Relaxed structures: Nb5Al3

Films of Nb5Al3 with (101) faces were cut to different thicknesses. Each has the bulk's composition, and bare surfaces. The in-plane lattice was held at the bulk's, and all atoms relaxed.

Nb5Al3 (I4/mcm), relaxed in PBEsol:
{"group": "I4/mcm", "cell": {"a": 10.348, "c": 5.037}, "sites": [["Al", "4a", 0, 0, 0.25], ["Al", "8h", 0.1662, 0.3338, 0.5], ["Nb", "4b", 0, 0.5, 0.25], ["Nb", "16k", 0.0753, 0.2221, 0]]}

Nb5Al3 (I4/mcm), relaxed in r2SCAN+D3(BJ)-ATM:
{"group": "I4/mcm", "cell": {"a": 10.389, "c": 5.051}, "sites": [["Al", "4a", 0, 0, 0.25], ["Al", "8h", 0.166, 0.334, 0.5], ["Nb", "4b", 0, 0.5, 0.25], ["Nb", "16k", 0.0754, 0.2214, 0]]}

The (101) surface of Nb5Al3 (I4/mcm), 4.5 Å film, relaxed in r2SCAN:
16
Lattice="7.7933 0.0006 0 -0.8246 7.7495 0 0 0 16.8462" pbc="T T F"
Nb 5.794 5.418 6.88
Al 1.863 3.148 7.03
Al 0.562 6.441 7.079
Al 5.115 0.132 7.173
Nb 7.596 1.259 7.21
Nb 4.599 2.934 7.476
Nb 3.12 5.563 7.97
Nb 2.731 0.779 8.322
Nb -0.255 4.003 8.525
Nb 6.324 6.968 8.876
Nb 5.67 1.849 9.37
Nb 2.673 3.523 9.636
Al 5.154 4.65 9.673
Al 0.613 1.633 9.817
Al 1.089 6.09 9.767
Nb 3.651 7.114 9.967

The (101) surface of Nb5Al3 (I4/mcm), 4.5 Å film, relaxed in PBEsol:
16
Lattice="7.7387 -0.0001 0 -0.8196 7.6952 0 0 0 16.8462" pbc="T T F"
Nb 5.761 5.316 6.903
Al 1.844 3.202 6.985
Al 5.097 0.136 7.145
Al 0.568 6.384 7.064
Nb 7.558 1.29 7.257
Nb 4.559 2.92 7.47
Nb 3.108 5.543 7.987
Nb 2.727 0.793 8.296
Nb -0.269 3.955 8.551
Nb 6.269 6.9 8.859
Nb 5.638 1.828 9.376
Nb 2.639 3.458 9.589
Al 5.1 4.612 9.701
Al 1.071 6.059 9.782
Al 0.615 1.546 9.861
Nb 3.616 7.127 9.943

The (101) surface of Nb5Al3 (I4/mcm), 4.5 Å film, relaxed in r2SCAN+D3(BJ)-ATM:
16
Lattice="7.7682 0.0007 0 -0.8219 7.7246 0 0 0 16.8462" pbc="T T F"
Nb 5.776 5.369 6.881
Al 1.859 3.182 7.001
Al 0.565 6.405 7.074
Al 5.109 0.135 7.167
Nb 7.589 1.272 7.219
Nb 4.584 2.927 7.466
Nb 3.112 5.557 7.978
Nb 2.717 0.789 8.301
Nb -0.249 3.977 8.545
Nb 6.303 6.935 8.869
Nb 5.652 1.84 9.38
Nb 2.648 3.496 9.627
Al 5.128 4.632 9.68
Al 0.609 1.584 9.846
Al 1.082 6.085 9.772
Nb 3.639 7.123 9.965

The (101) surface of Nb5Al3 (I4/mcm), 6.8 Å film, relaxed in r2SCAN:
24
Lattice="7.7933 0.0006 0 -0.8246 7.7495 0 0 0 19.1105" pbc="T T F"
Nb 5.525 5.981 7.106
Al 0.532 6.947 7.097
Al 1.929 2.542 7.218
Nb 4.772 3.139 7.229
Al 4.511 0.31 7.298
Nb 7.139 1.367 7.253
Nb 2.91 5.287 7.502
Nb -0.227 4.196 7.913
Nb 2.616 0.717 9.238
Nb 6.588 7.206 9.322
Al 5.372 4.665 9.452
Nb 5.498 1.965 9.555
Al 1.175 5.825 9.555
Al 0.403 2.125 9.659
Nb 2.8 3.604 9.788
Nb 3.737 6.717 9.873
Nb -0.296 4.258 11.197
Nb 0.457 7.492 11.609
Al 3.956 0.808 11.813
Nb 6.742 1.368 11.881
Nb 4.729 3.534 11.858
Al 5.625 6.227 11.892
Nb 1.695 2.417 12.004
Al 2.359 5.304 12.013

The (101) surface of Nb5Al3 (I4/mcm), 6.8 Å film, relaxed in PBEsol:
24
Lattice="7.7387 -0.0001 0 -0.8196 7.6952 0 0 0 19.1105" pbc="T T F"
Al 0.528 6.923 7.092
Al 1.923 2.508 7.206
Nb 5.473 5.984 7.16
Al 4.406 0.329 7.253
Nb 7.058 1.356 7.265
Nb 4.748 3.118 7.265
Nb 2.886 5.259 7.519
Nb -0.242 4.164 7.909
Nb 2.601 0.714 9.267
Nb 6.548 7.165 9.335
Al 5.349 4.637 9.475
Nb 5.452 1.943 9.555
Al 0.403 2.125 9.636
Al 1.158 5.774 9.555
Nb 2.79 3.586 9.776
Nb 3.713 6.673 9.844
Nb -0.295 4.211 11.201
Nb 0.463 7.438 11.591
Nb 6.695 1.367 11.846
Nb 4.698 3.477 11.846
Al 3.958 0.731 11.857
Al 5.568 6.189 11.904
Nb 1.729 2.392 11.951
Al 2.367 5.269 12.018

The (101) surface of Nb5Al3 (I4/mcm), 6.8 Å film, relaxed in r2SCAN+D3(BJ)-ATM:
24
Lattice="7.7682 0.0007 0 -0.8219 7.7246 0 0 0 19.1105" pbc="T T F"
Nb 5.505 5.983 7.117
Al 0.534 6.944 7.1
Al 1.925 2.516 7.211
Nb 4.758 3.134 7.229
Al 4.46 0.318 7.277
Nb 7.103 1.358 7.256
Nb 2.892 5.269 7.494
Nb -0.221 4.184 7.915
Nb 2.61 0.721 9.254
Nb 6.573 7.18 9.334
Al 5.359 4.649 9.453
Nb 5.476 1.955 9.555
Al 1.175 5.81 9.555
Al 0.4 2.123 9.658
Nb 2.788 3.598 9.777
Nb 3.731 6.698 9.857
Nb -0.293 4.249 11.195
Nb 0.456 7.46 11.617
Al 3.956 0.77 11.833
Nb 6.725 1.366 11.882
Nb 4.71 3.509 11.854
Al 5.589 6.207 11.899
Nb 1.71 2.409 11.994
Al 2.371 5.292 12.011

The (101) surface of Nb5Al3 (I4/mcm), 9.1 Å film, relaxed in r2SCAN:
32
Lattice="7.7933 0.0006 0 -0.8246 7.7495 0 0 0 21.3748" pbc="T T F"
Al 1.909 2.873 7.035
Nb 5.62 5.73 6.982
Al 0.431 6.594 7.026
Nb 7.541 1.234 7.357
Nb 4.61 3.025 7.4
Al 4.996 0.193 7.48
Nb 2.952 5.392 7.604
Nb -0.307 4.075 8.148
Nb 2.581 0.664 8.618
Nb 6.576 7.134 9.293
Nb 5.57 2.012 9.487
Al 5.231 4.717 9.508
Al 1.144 5.862 9.545
Nb 2.742 3.577 9.676
Al 0.551 1.935 10.001
Nb 3.648 6.809 10.124
Nb -0.346 4.238 11.251
Al 3.575 1.362 11.374
Nb 0.56 7.471 11.699
Al 2.158 5.185 11.83
Nb 6.349 1.286 11.888
Al 5.864 6.331 11.867
Nb 4.519 3.914 12.082
Nb 1.546 2.633 12.757
Nb 3.609 6.972 13.227
Nb 0.349 5.655 13.77
Al 6.924 3.106 13.895
Nb 7.31 0.274 13.974
Nb 4.379 2.064 14.018
Al 2.217 0.424 14.34
Al 2.871 4.453 14.349
Nb 5.475 5.318 14.393

The (101) surface of Nb5Al3 (I4/mcm), 9.1 Å film, relaxed in PBEsol:
32
Lattice="7.7387 -0.0001 0 -0.8196 7.6952 0 0 0 21.3748" pbc="T T F"
Al 0.435 6.582 7.021
Al 1.904 2.81 7.079
Nb 5.549 5.74 7.066
Al 4.872 0.228 7.433
Nb 7.424 1.259 7.406
Nb 4.612 3.038 7.399
Nb 2.925 5.335 7.616
Nb -0.311 4.05 8.117
Nb 2.542 0.646 8.687
Nb 6.541 7.098 9.304
Nb 5.518 1.988 9.491
Al 5.22 4.677 9.535
Al 1.125 5.788 9.551
Nb 2.741 3.54 9.699
Al 0.528 1.962 9.995
Nb 3.63 6.76 10.077
Nb -0.352 4.21 11.297
Al 3.569 1.312 11.38
Nb 0.537 7.43 11.675
Al 2.153 5.181 11.824
Al 5.796 6.292 11.84
Nb 6.318 1.286 11.884
Nb 4.475 3.871 12.071
Nb 1.556 2.628 12.688
Nb 3.588 6.919 13.258
Nb 0.353 5.634 13.759
Al 6.964 3.046 13.942
Nb 7.224 0.236 13.976
Nb 4.412 2.015 13.969
Al 2.193 0.464 14.296
Nb 5.468 5.229 14.309
Al 2.842 4.387 14.354

The (101) surface of Nb5Al3 (I4/mcm), 9.1 Å film, relaxed in r2SCAN+D3(BJ)-ATM:
32
Lattice="7.7682 0.0007 0 -0.8219 7.7246 0 0 0 21.3748" pbc="T T F"
Al 1.917 2.871 7.024
Nb 5.608 5.714 6.982
Al 0.435 6.572 7.03
Nb 7.524 1.233 7.361
Nb 4.609 3.016 7.401
Al 4.982 0.195 7.488
Nb 2.948 5.381 7.613
Nb -0.295 4.057 8.16
Nb 2.571 0.668 8.619
Nb 6.554 7.112 9.298
Nb 5.554 2.006 9.495
Al 5.216 4.704 9.509
Al 1.142 5.849 9.549
Nb 2.73 3.567 9.675
Al 0.555 1.924 10.013
Nb 3.637 6.789 10.131
Nb -0.345 4.222 11.244
Al 3.558 1.364 11.362
Nb 0.562 7.445 11.7
Al 2.149 5.163 11.826
Nb 6.328 1.282 11.88
Al 5.844 6.309 11.866
Nb 4.505 3.901 12.076
Nb 1.543 2.619 12.756
Nb 3.586 6.955 13.215
Nb 0.344 5.631 13.762
Al 6.899 3.093 13.887
Nb 7.272 0.272 13.974
Nb 4.357 2.055 14.014
Al 2.856 4.44 14.345
Al 2.196 0.417 14.351
Nb 5.452 5.299 14.393

The (101) surface of Nb5Al3 (I4/mcm), 11.3 Å film, relaxed in r2SCAN:
40
Lattice="7.7933 0.0006 0 -0.8246 7.7495 0 0 0 23.6391" pbc="T T F"
Nb 5.658 5.72 6.94
Al 0.478 6.655 7.02
Al 1.863 2.787 7.177
Nb 7.458 1.155 7.269
Nb 4.595 2.975 7.398
Al 4.976 0.124 7.526
Nb 2.968 5.333 7.578
Nb -0.322 4.136 8.12
Nb 2.648 0.668 8.721
Nb 6.597 7.123 9.296
Al 5.182 4.722 9.447
Nb 5.549 2.019 9.486
Al 1.209 5.871 9.495
Al 0.506 1.974 9.841
Nb 2.742 3.567 9.783
Nb 3.696 6.833 10.208
Nb -0.347 4.307 11.099
Al 3.699 1.357 11.539
Nb 0.602 7.543 11.576
Nb 6.438 1.352 11.82
Al 2.163 5.264 11.82
Nb 4.595 3.953 12.063
Al 5.91 6.377 12.1
Nb 1.478 2.666 12.54
Nb 3.562 6.954 13.431
Al 6.86 3.268 13.798
Nb 0.415 5.659 13.856
Al 2.869 4.379 14.144
Al 2.13 0.459 14.192
Nb 7.197 0.538 14.153
Nb 4.367 2.12 14.343
Nb 5.335 5.259 14.918
Nb 1.305 2.673 15.519
Nb 2.147 6.071 16.061
Al 4.548 7.517 16.113
Nb -0.37 7.439 16.241
Nb 6.134 2.345 16.37
Al -0.267 4.703 16.463
Al 3.726 3.735 16.619
Nb 3.072 1.037 16.699

The (101) surface of Nb5Al3 (I4/mcm), 11.3 Å film, relaxed in PBEsol:
40
Lattice="7.7387 -0.0001 0 -0.8196 7.6952 0 0 0 23.6391" pbc="T T F"
Al 0.471 6.632 7.014
Nb 5.581 5.759 7.056
Al 1.853 2.772 7.178
Al 4.842 0.19 7.447
Nb 7.368 1.173 7.352
Nb 4.577 3.002 7.414
Nb 2.943 5.306 7.61
Nb -0.329 4.109 8.125
Nb 2.59 0.66 8.748
Nb 6.557 7.079 9.331
Nb 5.495 2.001 9.493
Al 5.157 4.686 9.499
Al 1.194 5.817 9.511
Nb 2.728 3.531 9.794
Al 0.488 1.982 9.872
Nb 3.677 6.798 10.142
Nb -0.346 4.284 11.124
Al 3.656 1.307 11.534
Nb 0.551 7.485 11.581
Nb 6.38 1.327 11.82
Al 2.175 5.257 11.82
Nb 4.563 3.878 12.058
Al 5.829 6.312 12.105
Nb 1.475 2.647 12.515
Nb 3.548 6.913 13.497
Al 6.836 3.232 13.767
Nb 0.4 5.624 13.845
Al 2.111 0.467 14.14
Nb 7.144 0.518 14.146
Al 2.836 4.34 14.128
Nb 4.342 2.112 14.308
Nb 5.298 5.183 14.891
Nb 1.299 2.646 15.514
Nb 2.142 6.025 16.029
Nb -0.322 7.406 16.225
Al 4.593 7.372 16.192
Nb 6.122 2.293 16.287
Al -0.262 4.674 16.461
Nb 3.133 1.002 16.583
Al 3.723 3.708 16.625

The (101) surface of Nb5Al3 (I4/mcm), 11.3 Å film, relaxed in r2SCAN+D3(BJ)-ATM:
40
Lattice="7.7682 0.0007 0 -0.8219 7.7246 0 0 0 23.6391" pbc="T T F"
Nb 5.64 5.707 6.946
Al 0.479 6.638 7.029
Al 1.864 2.778 7.177
Nb 7.432 1.156 7.282
Nb 4.589 2.965 7.401
Al 4.954 0.125 7.536
Nb 2.958 5.317 7.585
Nb -0.316 4.12 8.127
Nb 2.635 0.668 8.733
Nb 6.576 7.098 9.307
Nb 5.528 2.013 9.497
Al 5.166 4.706 9.451
Al 1.207 5.852 9.502
Nb 2.731 3.552 9.789
Al 0.502 1.967 9.853
Nb 3.687 6.809 10.217
Nb -0.348 4.294 11.102
Al 3.683 1.352 11.539
Nb 0.599 7.517 11.579
Nb 6.413 1.342 11.82
Al 2.155 5.245 11.82
Nb 4.579 3.939 12.06
Al 5.89 6.354 12.1
Nb 1.474 2.656 12.538
Nb 3.548 6.934 13.422
Al 6.839 3.255 13.786
Nb 0.411 5.638 13.85
Nb 7.173 0.533 14.142
Al 2.859 4.367 14.137
Al 2.122 0.458 14.188
Nb 4.352 2.113 14.332
Nb 5.321 5.238 14.906
Nb 1.298 2.669 15.512
Nb 2.141 6.052 16.054
Al 4.536 7.487 16.103
Nb -0.37 7.424 16.238
Nb 6.12 2.336 16.357
Al -0.268 4.695 16.462
Al 3.717 3.726 16.61
Nb 3.067 1.035 16.693
